Relaxed crystal structures

LaMgAlSi2 (P3m1), relaxed in r2SCAN:
{"group": "P3m1", "cell": {"a": 4.33, "c": 7.145}, "sites": [["La", "1a", 0, 0, 0], ["Si", "1c", "2/3", "1/3", 0.2576], ["Al", "1b", "1/3", "2/3", 0.3787], ["Mg", "1c", "2/3", "1/3", 0.6355], ["Si", "1b", "1/3", "2/3", 0.7407]]}

KLaAl4Si4 (P-3m1), no spin, relaxed in r2SCAN:
{"group": "P-3m1", "cell": {"a": 4.168, "c": 30.773}, "sites": [["La", "2c", 0, 0, 0.1174], ["K", "2c", 0, 0, 0.3668], ["Al", "2d", "1/3", "2/3", 0.9699], ["Si", "2d", "1/3", "2/3", 0.0525], ["Si", "2d", "1/3", "2/3", 0.822], ["Al", "2d", "1/3", "2/3", 0.2048], ["Al", "2d", "1/3", "2/3", 0.7331], ["Si", "2d", "1/3", "2/3", 0.286], ["Si", "2d", "1/3", "2/3", 0.5557], ["Al", "2d", "1/3", "2/3", 0.4726]]}

CsLaAl4Si4 (P-3m1), relaxed in r2SCAN:
{"group": "P-3m1", "cell": {"a": 4.186, "c": 32.092}, "sites": [["La", "2c", 0, 0, 0.1121], ["Cs", "2c", 0, 0, 0.3622], ["Al", "2d", "1/3", "2/3", 0.971], ["Si", "2d", "1/3", "2/3", 0.0501], ["Si", "2d", "1/3", "2/3", 0.8298], ["Al", "2d", "1/3", "2/3", 0.1956], ["Al", "2d", "1/3", "2/3", 0.7447], ["Si", "2d", "1/3", "2/3", 0.2735], ["Si", "2d", "1/3", "2/3", 0.5524], ["Al", "2d", "1/3", "2/3", 0.4724]]}

CsLaAl4Si4 (P-3m1), relaxed in r2SCAN:
{"group": "P-3m1", "cell": {"a": 4.184, "c": 16.055}, "sites": [["La", "1a", 0, 0, 0], ["Cs", "1b", 0, 0, 0.5], ["Si", "2d", "1/3", "2/3", 0.881], ["Al", "2d", "1/3", "2/3", 0.1702], ["Al", "2d", "1/3", "2/3", 0.7123], ["Si", "2d", "1/3", "2/3", 0.3264]]}
